Relaxed structures: amorphous SiO2/HfO2 with an oxide layer of 75% Y and 25% Ce

Each slab has the added oxide between SiO2 below and HfO2 above. Learned potentials melted, quenched and relaxed it. DFT then relaxed only its middle, for up to 12 steps.

A slab (Ce2Hf24O109Si24Y6), relaxed in r2SCAN:
165
Lattice="10.5 0 0 0 10.5 0 0 0 29" pbc="T T F"
O 4.412 6.795 5.159
O 7.144 5.593 5.26
O 6.762 8.245 5.298
O 9.366 8.758 5.307
O 7.743 0.365 5.493
O 1.712 7.989 5.489
O 9.973 4.476 5.741
O 1.966 5.513 5.695
Si 6.051 6.814 5.674
Si 2.872 6.86 5.879
Si 7.913 9.271 5.887
O 7.751 3.126 6.038
Si 8.308 4.665 6.064
Si 0.274 8.526 6.127
O 5.55 1.588 6.168
Si 7.18 1.645 6.368
Si 0.908 4.649 6.601
O 0.64 10.018 6.618
O 3.124 0.401 6.719
O 1.903 3.441 7.123
Si 4.538 0.977 7.286
O 5.881 6.712 7.286
O 10.245 7.582 7.326
O 8.402 5.485 7.461
O 3.268 7.054 7.457
O 7.734 9.245 7.536
Si 1.796 0.036 7.589
O 4.245 4.676 7.661
O 7.498 1.3 7.946
O 0.429 5.288 8.033
Si 4.544 6.226 8.044
Si 3.195 3.532 8.136
Si 9.655 6.299 8.111
O 5.365 10.351 8.137
O 4.045 2.17 8.244
O 1.057 1.199 8.483
Si 6.973 10.341 8.495
O 2.264 9.379 8.634
O 2.799 3.945 9.641
O 4.734 6.575 9.588
O 9.226 6.746 9.579
O 7.205 9.874 10
Si 0.834 1.277 10.1
Si 2.407 9.352 10.247
O 9.943 0.618 10.655
O 0.818 2.755 10.704
O 3.975 9.151 10.659
O 2.066 0.41 10.802
Si 8.556 6.115 10.902
Si 1.875 3.974 10.958
O 8.466 4.539 10.957
Si 5.441 6.125 10.956
O 1.487 8.329 11.014
O 6.99 6.752 11.062
O 5.353 4.571 11.16
O 1.216 5.369 11.275
O 6.341 1.313 11.526
Si 6.869 10.34 11.511
Y 6.907 3.376 11.838
Si 4.413 8.597 12.111
Si 9.612 0.455 12.247
O 9.246 6.884 12.182
O 4.696 6.987 12.156
O 2.723 3.505 12.314
O 5.947 9.212 12.304
O 8.262 9.999 12.376
Y 0.932 7.005 12.549
O 9.121 1.944 12.808
O 0.319 10.409 13.11
O 3.353 8.972 13.233
Y 7.435 7.585 13.3
Y 2.359 0.366 13.522
O 6.969 5.377 13.452
Si 2.562 3.888 13.888
O 6.91 2.627 14.014
O 1.467 5.069 14.139
Si 8.476 2.34 14.248
O 2.204 2.418 14.562
O 4.003 4.249 14.597
O 9.027 3.851 14.722
Si 7.838 5.04 14.752
O 4.811 0.416 14.856
O 0.689 7.48 14.872
O 5.909 7.887 14.936
O 8.761 6.343 15.009
O 8.746 1.259 15.366
Y 5.225 2.463 15.528
O 1.836 10.478 15.631
Hf 0.16 5.632 15.734
Ce 4.688 6.157 15.814
O 6.796 4.646 15.953
Hf 5.112 9.399 16.014
O 3.437 8.092 16.119
Hf 1.418 8.643 16.336
Hf 1.891 1.943 16.583
O 1.239 3.978 16.592
O 3.763 1.683 17.017
O 6.961 9.861 16.999
O 9.945 9.305 17.143
Hf 8.786 0.47 17.181
O 1.217 6.488 17.221
O 0.262 1.254 17.487
O 6.257 2.496 17.462
O 9.349 5.201 17.458
O 5.685 6.697 17.476
O 3.951 4.74 17.607
Hf 7.659 3.923 17.727
O 4.698 9.403 18.083
O 8.84 2.433 18.271
Hf 1.998 4.883 18.28
O 1.674 9.113 18.366
O 2.095 2.749 18.692
Y 4.641 2.092 19.017
Hf 6.702 9.291 19.001
O 8.446 10.401 19.112
O 7.424 5.206 19.189
Hf 5.095 5.742 19.194
O 8.399 7.851 19.16
Hf 0.13 2.269 19.261
O 3.14 6.446 19.253
Hf 10.128 9.162 19.255
Hf 9.272 6.049 19.361
Ce 3.335 8.584 19.489
O 0.35 4.344 19.692
O 5.778 0.376 19.89
O 5.383 3.916 19.881
O 0.35 7.373 19.888
O 5.607 7.649 19.907
O 0.513 0.428 19.954
O 4.374 2.241 21.53
O 9.628 2.24 21.506
O 4.373 5.741 21.529
O 9.627 5.739 21.506
O 4.373 9.24 21.53
O 9.626 9.239 21.506
O 1.656 2.233 21.715
O 6.901 2.243 21.714
O 1.655 5.735 21.713
O 6.9 5.74 21.715
O 1.656 9.236 21.716
O 6.898 9.241 21.716
Hf 0.541 0.485 21.994
Hf 5.786 0.491 22.011
Hf 0.541 3.985 21.991
Hf 5.786 3.99 22.012
Hf 0.541 7.486 21.991
Hf 5.786 7.489 22.012
Hf 3.121 2.234 23.113
Hf 8.378 2.24 23.094
Hf 3.12 5.735 23.111
Hf 8.378 5.739 23.094
Hf 3.121 9.234 23.113
Hf 8.377 9.239 23.094
O 1.973 0.484 23.534
O 4.416 0.488 23.486
O 7.23 0.492 23.529
O 9.669 0.489 23.462
O 1.973 3.985 23.529
O 4.417 3.988 23.488
O 7.232 3.991 23.53
O 9.672 3.986 23.462
O 1.973 7.484 23.53
O 4.417 7.486 23.486
O 7.231 7.489 23.528
O 9.67 7.49 23.461

A slab (Ce2Hf24O109Si24Y6), relaxed in r2SCAN:
165
Lattice="10.5 0 0 0 10.5 0 0 0 29" pbc="T T F"
O 4.008 6.889 5.164
O 0.987 2.714 5.302
O 1.86 5.415 5.291
O 1.375 8.033 5.348
O 0.278 0.039 5.495
O 5.607 4.732 5.535
O 6.736 7.254 5.549
O 9.162 8.438 5.702
Si 2.464 6.873 5.761
O 5.872 1.86 5.886
Si 0.933 4.253 5.924
Si 5.41 6.345 5.859
O 9.908 4.815 6.029
Si 0.179 8.973 6.001
O 6.916 9.828 6.148
Si 1.073 1.298 6.154
Si 7.649 8.38 6.34
O 2.594 0.757 6.375
Si 6.163 3.413 6.352
O 7.766 3.491 6.37
Si 6.219 0.589 6.882
Si 8.824 4.387 7.17
O 2.664 7.051 7.381
O 1.383 4.031 7.453
O 5.21 6.527 7.457
O 4.829 0.07 7.578
O 0.377 8.959 7.6
O 0.527 1.597 7.684
Si 3.307 0.58 7.83
O 8.032 5.595 7.85
O 5.564 3.476 7.853
O 7.292 1.156 7.995
O 7.77 8.082 7.95
Si 3.836 6.4 8.308
Si 0.557 3.048 8.432
O 9.531 3.603 8.41
O 3.46 4.846 8.431
O 3.392 2.081 8.453
Si 4.21 3.451 8.716
O 2.446 10.055 8.792
Si 8.002 6.815 8.91
Si 1.118 9.173 9.037
Si 7.387 1.177 9.646
O 4.253 7.05 9.717
O 1.128 3.057 9.903
O 9.21 6.499 9.941
O 1.436 7.834 9.889
O 8.94 1.345 10.03
O 6.873 7.399 9.967
O 0.176 10.045 9.991
O 6.764 2.535 10.324
O 4.349 3.389 10.371
O 6.076 5.165 10.383
O 6.879 10.34 10.402
Si 5.558 6.695 10.61
Si 9.888 0.489 10.994
Si 5.847 3.663 10.983
Si 0.566 3.185 11.424
O 9.823 4.271 11.438
Si 9.455 5.876 11.465
Si 1.578 7.508 11.515
O 2.717 6.415 11.747
O 0.204 1.621 11.828
Ce 7.421 8.821 11.898
O 0.19 6.751 12.039
O 5.527 7.323 12.084
O 9.306 10.058 12.201
O 1.722 3.608 12.382
O 8.181 6.186 12.401
O 1.71 8.856 12.38
O 5.729 3.872 12.571
Y 3.46 4.709 12.649
O 6.361 9.484 13.407
Y 0.757 10.13 13.81
Y 7.024 5.128 14.103
O 4.205 6.172 14.172
Ce 4.874 8.196 14.402
O 0.857 1.829 14.474
O 2.476 4.281 14.706
O 8.898 4.262 14.914
O 6.742 7.091 15.13
O 2.401 9.593 15.14
Si 1.852 2.856 15.224
O 9.971 7.657 15.343
Y 0.079 5.581 15.386
O 9.786 10.307 15.595
O 5.564 4.31 15.65
Y 9.405 2.197 15.778
O 5.069 10.029 15.795
O 3.056 2.058 15.902
Hf 3.77 5.455 16.037
O 0.793 3.508 16.337
Si 9.533 8.864 16.311
Hf 3.339 0.17 16.423
O 7.359 2.133 16.53
O 4.635 7.19 16.543
O 1.862 6.217 16.595
O 7.963 8.851 16.793
Hf 6.622 7.29 17.227
Y 6.585 0.176 17.277
Hf 6.175 3.536 17.423
O 7.146 5.374 17.698
O 4.335 4.703 17.842
O 10.309 8.605 17.785
O 5.105 1.801 17.899
O 9.861 2.033 17.918
O 9.987 5.364 17.867
O 5.733 8.812 18.231
O 3.169 10.173 18.319
Hf 0.774 3.483 18.429
Hf 1.024 6.862 18.376
O 2.173 2.262 18.896
O 7.825 0.067 19.099
O 7.869 7.264 19.104
O 2.735 7.424 19.127
O 7.58 3.399 19.168
O 1.806 5.085 19.176
Hf 8.541 5.311 19.302
Hf 3.934 1.764 19.539
Hf 4.202 8.819 19.473
Hf 9.063 8.917 19.534
Hf 8.826 1.751 19.593
Hf 3.743 5.434 19.618
O 10.046 3.589 20.035
O 10.279 7.153 20.017
O 10.133 0.093 20.101
O 4.687 3.584 20.084
O 5.016 6.944 20.067
O 4.929 0.104 20.155
O 3.703 1.82 21.703
O 8.954 1.823 21.691
O 3.703 5.319 21.703
O 8.957 5.325 21.688
O 3.699 8.827 21.703
O 8.953 8.834 21.689
O 0.985 1.824 21.894
O 6.231 1.821 21.897
O 0.985 5.321 21.89
O 6.231 5.324 21.889
O 0.982 8.825 21.896
O 6.229 8.824 21.89
Hf 5.114 0.073 22.186
Hf 10.369 0.076 22.176
Hf 5.118 3.572 22.183
Hf 10.37 3.572 22.174
Hf 5.117 7.073 22.183
Hf 10.372 7.073 22.172
Hf 2.455 1.821 23.289
Hf 7.708 1.822 23.279
Hf 2.454 5.319 23.287
Hf 7.707 5.324 23.273
Hf 2.453 8.822 23.289
Hf 7.706 8.824 23.275
O 9.002 3.575 23.644
O 9.004 7.076 23.641
O 1.307 0.074 23.71
O 3.75 0.072 23.664
O 6.561 0.071 23.708
O 9.002 0.076 23.652
O 1.307 3.573 23.71
O 3.751 3.568 23.659
O 6.562 3.576 23.704
O 1.309 7.07 23.704
O 3.752 7.071 23.659
O 6.563 7.075 23.703

A slab (Ce2Hf24O109Si24Y6), relaxed in r2SCAN:
165
Lattice="10.5 0 0 0 10.5 0 0 0 29" pbc="T T F"
O 7.545 0.778 5.144
O 10.329 0.141 5.261
O 1.851 8.677 5.372
O 4.796 1.503 5.488
O 2.276 0.732 5.638
O 2.401 5.958 5.59
O 6.737 3.185 5.657
Si 8.825 0.057 5.873
Si 6.364 1.635 5.902
O 4.416 7.71 5.874
O 8.548 8.969 5.868
Si 2.773 7.508 6.026
Si 1.202 10.078 5.966
O 2.776 3.269 6.149
O 6.147 5.694 6.068
Si 3.366 1.736 6.255
O 0.393 4.509 6.604
Si 2.027 4.667 6.558
Si 6.69 4.343 6.769
O 9.346 6.672 6.809
Si 5.548 6.995 6.83
Si 8.456 7.984 7.134
O 8.212 4.478 7.312
O 6.854 7.806 7.342
O 8.913 0.657 7.405
Si 9.656 5.201 7.42
O 6.475 1.238 7.484
O 2.497 7.604 7.625
O 0.888 9.844 7.556
O 3.584 1.217 7.771
O 5.593 3.934 7.911
O 2.55 5.073 8.046
O 4.798 6.534 8.19
O 9.142 8.653 8.438
Si 7.773 1.135 8.467
Si 3.217 6.475 8.536
Si 0.05 9.358 8.858
O 10.115 5.268 8.967
O 7.659 2.647 9.16
Si 3.894 1.366 9.345
Si 6.178 3.381 9.361
O 7.521 0.087 9.605
O 10.285 2.633 9.613
O 5.185 2.193 9.825
O 2.634 2.27 9.831
O 10.223 0.092 9.885
O 0.788 8.361 9.903
Si 10.299 4.17 10.134
O 3.033 6.55 10.11
O 4.034 10.423 10.077
O 6.19 4.577 10.406
Si 10.342 1.442 10.73
O 1.226 4.294 10.925
Si 2.145 2.943 11.207
O 9.129 4.261 11.313
O 5.939 8.755 11.259
Y 7.92 9.519 11.295
Si 4.571 9.601 11.398
Si 0.314 8.207 11.467
Si 2.906 7.041 11.622
O 9.31 7.609 11.597
O 8.986 1.56 11.668
O 1.067 1.787 11.74
O 3.334 8.579 11.742
O 1.298 7.006 12.082
O 3.319 3.22 12.237
Si 8.482 3.022 12.251
Y 5.807 4.93 12.434
O 0.363 9.534 12.352
O 6.941 3.018 12.6
O 3.784 6.087 12.582
O 4.684 0.076 12.691
Y 9.751 5.939 13.253
O 7.506 6.057 13.266
O 7.487 9.756 13.52
Y 4.304 1.957 13.643
O 9.405 3.404 13.596
Hf 7.281 7.887 14.162
Y 0.882 9.958 14.392
O 5.297 7.649 14.532
O 9.333 7.62 14.503
O 2.783 0.585 14.605
O 4.859 4.076 14.564
O 2.591 8.214 14.66
O 9.639 0.943 14.793
O 1.152 5.309 14.801
Ce 3.396 6.078 14.83
Si 9.367 2.542 15.015
Ce 4.196 9.52 15.07
O 5.658 0.955 15.305
Hf 7.595 0.338 15.382
O 7.813 2.467 15.437
O 10.406 3.274 15.991
O 7.59 8.768 15.952
Si 0.38 4.835 16.17
O 9.589 5.791 16.315
O 0.404 8.975 16.293
Y 5.934 3.325 16.395
O 4.152 6.145 16.708
Hf 9.35 7.742 16.662
O 3.451 9.331 17.237
O 7.846 0.469 17.339
O 7.395 4.428 17.379
O 1.264 4.947 17.515
O 0.964 0.523 17.88
Hf 1.552 9.107 18.029
O 4.57 3.957 18.105
O 8.121 7.606 18.32
O 4.732 0.98 18.421
O 0.153 7.629 18.379
Hf 4.227 5.997 18.683
O 2.617 7.326 18.78
O 5.296 7.748 18.876
O 9.319 2.504 19.038
Hf 4.405 9.638 19.014
Hf 7.975 4.102 19.148
Hf 7.894 0.891 19.19
Hf 1.014 5.997 19.18
Hf 0.624 1.552 19.424
O 6.651 2.51 19.427
Hf 4.347 2.586 19.47
O 2.444 2.291 19.627
O 9.66 5.205 19.791
O 6.342 5.544 19.798
Hf 7.054 7.624 19.792
O 6.433 9.905 19.81
O 2.608 9.986 19.773
O 9.652 0.052 19.869
O 2.766 5.095 19.856
O 0.935 3.614 21.439
O 4.436 3.614 21.437
O 7.938 3.615 21.435
O 0.928 8.865 21.432
O 4.437 8.864 21.432
O 7.947 8.866 21.432
O 0.935 0.892 21.626
O 4.436 0.889 21.628
O 7.938 0.892 21.623
O 0.933 6.14 21.628
O 4.435 6.138 21.629
O 7.936 6.141 21.624
Hf 2.683 5.024 21.922
Hf 6.186 5.025 21.919
Hf 9.684 5.023 21.92
Hf 2.683 10.278 21.915
Hf 6.189 10.276 21.914
Hf 9.686 10.273 21.917
Hf 0.935 2.358 23.021
Hf 4.436 2.361 23.019
Hf 7.938 2.359 23.017
Hf 0.932 7.612 23.016
Hf 4.436 7.611 23.015
Hf 7.938 7.611 23.015
O 2.685 1.212 23.443
O 6.187 1.212 23.442
O 9.686 1.208 23.445
O 2.686 3.654 23.395
O 6.188 3.653 23.39
O 9.682 3.651 23.393
O 2.684 6.465 23.444
O 6.186 6.463 23.442
O 9.683 6.46 23.444
O 2.682 8.904 23.383
O 6.188 8.904 23.384
O 9.686 8.903 23.395

A slab (Ce2Hf24O109Si24Y6), relaxed in r2SCAN:
165
Lattice="10.5 0 0 0 10.5 0 0 0 29" pbc="T T F"
O 3.939 5.173 5.192
O 6.318 6.711 5.169
O 8.316 8.392 5.347
O 1.421 1.264 5.423
O 9.181 1.003 5.489
O 1.202 4.577 5.487
O 3.978 0.631 5.624
O 0.269 9.429 5.623
O 8.992 4.563 5.685
O 10.44 6.802 5.695
O 5.67 9.144 5.655
O 6.534 1.057 5.848
Si 5.37 5.598 5.86
Si 6.825 8.054 5.93
Si 0.126 0.5 6.006
O 6.305 4.277 6.017
Si 2.709 4.539 6.079
Si 9.786 8.22 6.054
Si 10.389 5.257 6.168
Si 5.329 0.082 6.298
Si 2.78 1.459 6.292
O 3.137 3.019 6.377
Si 7.97 1.132 6.57
Si 7.769 4.099 6.675
O 8.038 2.604 7.206
O 4.993 6.322 7.261
O 2.613 5.385 7.464
O 0.086 0.824 7.619
O 7.034 8.044 7.559
O 9.595 8.329 7.669
O 8.042 10.459 7.682
O 2.591 0.856 7.793
O 10.423 5.112 7.802
O 5.168 0.045 7.921
O 7.86 4.992 8.025
Si 8.206 8.943 8.248
Si 3.793 6.082 8.304
Si 1.27 0.757 8.72
Si 9.235 4.966 8.894
O 3.094 7.429 8.949
O 1.442 9.691 9.336
O 9.307 3.451 9.443
Si 4.811 0.213 9.471
O 4.52 5.207 9.486
O 8.351 9.118 9.839
O 4.352 1.681 9.947
O 1.075 1.823 9.863
O 6.605 3.43 9.86
Si 2.543 8.634 9.948
O 8.978 5.939 10.159
O 3.859 9.592 10.178
O 8.245 1.325 10.342
Si 8.08 2.898 10.319
O 6.143 10.247 10.259
Si 5.546 4.51 10.516
Si 7.702 10.346 10.702
O 6.532 5.642 11.273
Si 1.13 2.364 11.415
O 2.181 8.028 11.409
Si 8.143 5.441 11.468
Si 4.175 2.131 11.551
O 4.69 3.705 11.624
O 0.892 3.945 11.555
O 8.296 3.792 11.727
O 2.63 2.009 11.933
O 7.643 10.116 12.247
O 0.019 1.74 12.417
O 5.013 1.161 12.469
Y 5.289 9.576 12.518
O 8.958 6.012 12.748
O 4.296 7.396 12.931
Si 2.695 7.848 12.997
Y 10.156 3.756 13.28
O 2.705 9.298 13.75
O 1.869 6.741 13.868
O 8.814 8.541 14.011
Si 8.694 6.965 14.11
Y 8.606 0.198 14.254
O 6.191 9.711 14.356
Y 4.923 5.957 14.565
O 7.214 6.369 14.613
O 9.236 2.402 14.822
O 0.815 4.199 15.136
O 4.743 3.686 15.247
O 9.732 6.464 15.29
Hf 1.267 6.093 15.748
Y 1.938 9.835 15.771
O 10.294 10.39 15.842
O 5.079 7.651 15.941
O 3.287 5.574 16.105
O 7.596 0.219 16.248
Hf 5.822 9.616 16.2
O 3.996 0.138 16.378
Hf 10.171 3.005 16.417
O 2.195 7.811 16.595
Ce 7.786 6.45 16.85
Ce 3.792 3.353 16.901
O 1.553 2.396 17.116
O 8.998 4.53 17.097
O 5.881 5.489 17.376
Hf 3.895 7 17.543
O 7.279 8.539 17.481
Hf 9.062 10.239 17.518
O 1.005 5.381 17.779
O 5.479 1.657 17.891
O 9.747 1.641 17.967
O 10.016 8.513 17.978
O 4.824 8.864 18.162
O 2.035 10.127 18.269
Hf 3.968 0.328 18.444
O 3.751 5.071 18.674
O 7.765 6.371 19.039
Hf 1.081 1.649 19.111
O 3.043 1.973 19.075
Y 9.405 4.925 19.214
O 2.604 7.331 19.198
O 7.715 10.481 19.186
O 7.664 3.587 19.323
Hf 0.95 8.629 19.299
Hf 6.041 5.086 19.385
Hf 6.472 8.746 19.395
Hf 6.728 1.826 19.456
Hf 1.945 5.446 19.51
O 0.491 3.513 19.875
O 5.404 6.969 19.929
O 0.167 10.428 19.947
O 5.302 3.31 20.016
O 0.204 6.728 19.988
O 5.315 10.456 19.983
O 1.398 1.647 21.579
O 6.648 1.648 21.581
O 1.398 5.156 21.577
O 6.648 5.153 21.581
O 1.4 8.654 21.578
O 6.649 8.653 21.581
O 4.121 1.657 21.775
O 9.37 1.658 21.774
O 4.121 5.156 21.776
O 9.37 5.157 21.773
O 4.121 8.656 21.774
O 9.372 8.655 21.774
Hf 5.235 3.407 22.067
Hf 10.484 3.408 22.064
Hf 5.236 6.908 22.064
Hf 10.486 6.906 22.062
Hf 5.237 10.406 22.064
Hf 10.486 10.407 22.062
Hf 2.65 1.653 23.163
Hf 7.901 1.654 23.165
Hf 2.65 5.155 23.163
Hf 7.901 5.155 23.165
Hf 2.65 8.655 23.163
Hf 7.902 8.655 23.164
O 1.358 3.408 23.533
O 6.608 3.405 23.539
O 1.357 6.908 23.535
O 6.608 6.909 23.537
O 1.357 10.406 23.535
O 6.608 10.407 23.537
O 3.798 3.405 23.591
O 9.049 3.407 23.591
O 3.798 6.905 23.589
O 9.049 6.904 23.589
O 3.798 10.406 23.588
O 9.049 10.405 23.587

A slab (Ce2Hf24O109Si24Y6), relaxed in r2SCAN:
165
Lattice="10.5 0 0 0 10.5 0 0 0 30" pbc="T T F"
O 1.486 5.811 5.469
O 2.027 2.975 5.725
O 1.448 0.438 5.762
O 0.643 8.482 5.825
O 9.312 0.175 6.143
O 3.98 1.221 6.14
O 10.128 4.132 6.221
Si 1.259 4.335 6.182
O 6.756 0.891 6.306
Si 1.515 7.2 6.378
O 5.111 9.277 6.386
Si 0.287 9.986 6.384
Si 2.407 1.551 6.458
O 3.102 7.544 6.591
Si 5.26 0.381 6.711
Si 8.188 0.898 7.117
Si 4.492 8.036 7.269
O 8.543 2.497 7.444
O 7.865 5.227 7.398
Si 9.067 4.085 7.477
O 5.612 6.841 7.465
O 1.867 4.511 7.685
O 0.76 6.857 7.784
O 0.387 9.993 8.008
O 2.063 1.444 8.089
O 5.217 0.581 8.311
Si 6.961 6.324 8.264
O 8.077 10.421 8.463
Si 0.943 5.465 8.605
O 10.018 4.666 8.728
O 7.754 7.709 8.697
O 4.125 8.691 8.726
Si 0.948 0.635 9.009
Si 4.861 9.972 9.419
O 6.615 5.388 9.542
Si 7.747 9.146 9.459
O 10.434 1.844 9.651
O 1.68 5.383 10.008
O 6.234 9.319 10.009
O 1.485 10.388 10.323
O 1.311 7.768 10.648
O 8.847 4.207 10.695
O 8.703 8.981 10.748
O 4.156 0.04 10.757
Si 9.832 2.848 10.862
Si 7.357 4.852 10.882
Si 1.972 6.389 11.208
Si 1.398 9.2 11.394
O 3.527 6.544 11.548
O 6.346 1.097 11.587
O 6.59 3.623 11.585
O 8.785 1.937 11.715
O 0.576 3.354 11.757
O 7.193 6.186 11.805
Si 4.861 0.714 12.091
Si 7.271 2.258 12.179
Si 9.009 8.947 12.364
O 0.116 9.247 12.402
O 1.146 5.878 12.544
O 2.571 9.088 12.479
O 4.093 2.034 12.569
Ce 4.535 7.992 12.773
Si 0.989 4.272 13.056
O 8.944 7.435 13.136
O 8.173 9.968 13.2
O 5.08 10.131 13.279
Si 7.545 6.568 13.357
O 2.514 3.908 13.456
O 7.128 2.417 13.809
Si 3.655 2.855 13.918
O 6.484 7.651 13.95
O 7.414 5.123 14.11
O 10.447 4.134 14.244
Y 1.3 7.905 14.219
O 4.941 3.856 14.395
O 3.544 7.7 14.52
Si 6.611 3.761 14.639
Y 6.872 9.959 14.893
O 3.185 1.859 15.052
O 0.461 9.483 15.273
O 0.462 6.594 15.675
Y 1.509 0.801 16.061
O 6.753 3.637 16.201
Ce 10.208 4.721 16.416
O 8.312 9.888 16.454
Y 4.132 8.154 16.689
Y 9.755 8.237 16.739
O 1.132 2.934 16.819
O 8.682 6.277 16.844
O 5.792 9.588 16.766
Y 4.719 4.804 16.857
O 2.998 6.247 17.014
O 2.591 9.713 16.958
O 5.827 6.626 17.19
Hf 7.174 10.062 18.211
O 0.757 0.853 18.386
O 6.001 1.299 18.498
O 8.648 4.374 18.549
O 0.79 4.807 18.498
Hf 7.377 6.163 18.462
O 0.704 8.051 18.461
O 8.518 1.147 18.607
O 3.403 4.308 18.609
O 6.06 4.423 18.613
O 8.279 8.188 18.622
O 3.217 1.179 18.701
Hf 1.893 2.799 18.747
O 3.382 8.1 18.823
Hf 2.098 6.374 18.863
Hf 2.09 9.842 18.952
Hf 7.286 2.791 19.055
O 5.814 9.623 19.779
O 5.849 6.458 20.019
Hf 9.882 0.966 20.109
Hf 4.665 1.104 20.1
O 0.507 2.805 20.17
Hf 4.684 4.502 20.206
Hf 9.943 4.662 20.16
Hf 9.793 8.099 20.16
Hf 4.741 8.051 20.291
O 0.56 6.399 20.398
O 0.575 9.761 20.365
O 5.851 2.798 20.525
O 8.525 6.263 20.461
O 3.309 2.832 20.634
O 8.541 2.818 20.649
O 3.307 6.203 20.575
O 3.362 9.896 20.64
O 8.578 9.852 20.632
O 4.45 1.064 22.28
O 9.697 1.074 22.268
O 4.454 4.567 22.278
O 9.698 4.571 22.272
O 4.454 8.059 22.283
O 9.701 8.068 22.273
O 1.923 1.06 22.464
O 7.169 1.074 22.472
O 1.923 4.559 22.466
O 7.171 4.576 22.477
O 1.927 8.058 22.471
O 7.172 8.071 22.475
Hf 3.039 2.811 22.758
Hf 8.285 2.824 22.757
Hf 3.041 6.307 22.761
Hf 8.287 6.323 22.761
Hf 3.04 9.81 22.762
Hf 8.284 9.823 22.755
Hf 0.45 1.062 23.852
Hf 5.701 1.069 23.866
Hf 0.451 4.56 23.855
Hf 5.7 4.569 23.868
Hf 0.452 8.06 23.857
Hf 5.702 8.067 23.87
O 4.407 2.819 24.235
O 9.657 2.819 24.228
O 4.404 6.311 24.243
O 9.655 6.318 24.234
O 4.403 9.816 24.241
O 9.654 9.823 24.226
O 1.599 2.808 24.279
O 6.85 2.821 24.288
O 1.596 6.307 24.28
O 6.849 6.323 24.294
O 1.595 9.809 24.28
O 6.846 9.821 24.285

A slab (Ce2Hf24O109Si24Y6), relaxed in r2SCAN:
165
Lattice="10.5 0 0 0 10.5 0 0 0 29" pbc="T T F"
O 3.78 10.468 5.01
O 1.109 0.936 5.088
O 9.047 0.356 5.299
O 6.567 9.819 5.268
O 8.426 7.992 5.427
Si 2.573 0.771 5.769
Si 8.095 9.594 5.801
Si 10.237 1.318 5.923
O 10.096 2.97 5.934
O 6.473 6.124 5.925
Si 5.128 10.182 5.934
O 3.135 2.263 6.108
O 8.878 5.301 6.172
Si 7.968 6.648 6.282
O 5.051 3.951 6.453
O 5.435 1.147 6.615
O 4.681 8.892 6.819
Si 4.541 2.48 6.904
Si 9.962 4.317 6.896
Si 5.628 5.337 7.076
O 0.673 5.413 7.175
O 2.347 10.496 7.205
O 8.275 9.634 7.413
O 10.433 0.871 7.478
O 2.32 7.533 7.594
O 4.578 6.407 7.684
Si 3.906 7.888 7.832
O 7.896 7.128 7.851
Si 0.96 6.769 8.069
O 10.276 7.886 8.057
Si 1.273 0.52 8.309
O 9.624 3.639 8.342
O 6.603 4.826 8.274
Si 8.754 8.41 8.365
O 4.354 2.448 8.51
O 1.861 1.866 9.029
O 4.171 8.399 9.34
Si 3.177 2.628 9.615
O 1.047 6.368 9.62
O 1.083 10.01 9.566
Si 6.887 5.391 9.765
Si 9.525 3.97 9.918
O 8.562 5.356 9.949
O 8.682 8.519 9.934
O 2.816 4.158 9.952
O 6.087 6.776 10.087
Si 4.612 7.361 10.516
O 0.439 4.178 10.571
Si 1.773 5.254 10.633
O 3.361 6.369 10.819
O 8.824 2.861 10.904
O 3.759 1.941 10.976
O 6.391 4.452 11.004
Si 1.055 9.951 11.19
Y 9.617 7.149 11.301
O 0.869 8.455 11.739
O 10.316 0.31 11.782
O 4.729 8.125 11.946
O 2.454 10.405 11.919
O 1.291 5.842 12.084
Si 3.207 1.294 12.336
O 7.881 6.214 12.383
Si 8.689 2.637 12.5
Si 6.862 4.952 12.496
O 8.494 8.904 12.486
Y 2.63 7.404 12.69
O 8.205 1.134 12.906
Si 9.189 10.293 12.857
O 2.106 2.306 12.966
O 7.602 3.656 13.15
Y 6.611 7.967 13.152
O 4.372 1.021 13.428
O 5.642 5.574 13.362
O 10.022 2.863 13.459
Si 1.016 2.656 14.096
O 2.951 6.098 14.326
O 9.777 10.173 14.357
O 6.253 9.879 14.471
Si 5.161 0.545 14.786
O 1.503 3.859 15.047
O 7.611 7.522 15.038
Hf 4.697 5.741 15.169
O 0.937 1.519 15.278
O 10.094 6.679 15.273
O 4.927 7.778 15.269
O 6.035 1.739 15.476
Ce 8.986 1.512 15.721
O 4.02 10.454 15.837
O 4.204 3.792 15.869
Y 1.437 5.877 15.913
O 1.755 8.265 15.879
O 6.428 5.11 16.018
Y 10.077 8.679 15.991
Hf 6.803 8.789 16.22
O 8.122 3.293 16.379
Y 8.494 5.727 16.444
Ce 2.688 2.448 16.621
O 8.216 10.23 16.553
Hf 3.528 8.548 16.65
Hf 6.083 3.292 16.82
O 3.471 6.343 17.08
O 8.273 7.821 17.447
O 10.458 5.224 17.49
O 9.885 1.608 17.716
O 5.409 8.492 17.65
O 4.553 2.033 17.809
O 2.318 3.879 18.08
O 5.462 4.853 18.343
O 0.071 8.793 18.296
O 2.972 8.778 18.676
Hf 3.491 5.318 18.831
O 7.048 2.388 18.854
O 8.236 5.233 18.877
Hf 8.571 8.692 19.243
Hf 8.922 1.697 19.342
O 6.971 9.983 19.299
Hf 10.232 5.218 19.376
O 1.706 6.312 19.418
Hf 5.289 1.774 19.616
Hf 5.335 8.76 19.593
Hf 1.312 8.248 19.654
Hf 6.552 5.552 19.814
O 7.018 7.447 19.838
O 9.724 3.367 20.104
O 4.546 6.763 20.075
O 9.785 7.125 20.132
O 9.483 10.42 20.123
O 4.446 0.013 20.159
O 4.394 3.472 20.176
O 0.507 1.699 21.76
O 5.76 1.699 21.766
O 0.51 5.195 21.758
O 5.759 5.2 21.766
O 0.509 8.696 21.76
O 5.762 8.696 21.764
O 3.234 1.701 21.962
O 8.48 1.7 21.954
O 3.232 5.202 21.96
O 8.482 5.202 21.953
O 3.232 8.703 21.962
O 8.484 8.7 21.954
Hf 9.596 3.451 22.24
Hf 9.598 6.951 22.241
Hf 9.597 10.451 22.242
Hf 4.348 3.453 22.251
Hf 4.346 6.953 22.252
Hf 4.348 10.451 22.253
Hf 1.761 1.7 23.346
Hf 7.014 1.698 23.348
Hf 1.76 5.198 23.346
Hf 7.015 5.201 23.347
Hf 1.759 8.7 23.348
Hf 7.016 8.697 23.348
O 0.467 3.451 23.714
O 5.72 3.453 23.723
O 0.466 6.95 23.715
O 5.72 6.955 23.722
O 5.722 10.45 23.723
O 0.468 10.45 23.715
O 2.908 3.451 23.774
O 8.161 3.451 23.766
O 8.163 6.949 23.771
O 2.906 6.951 23.775
O 8.163 10.449 23.769
O 2.908 10.451 23.777
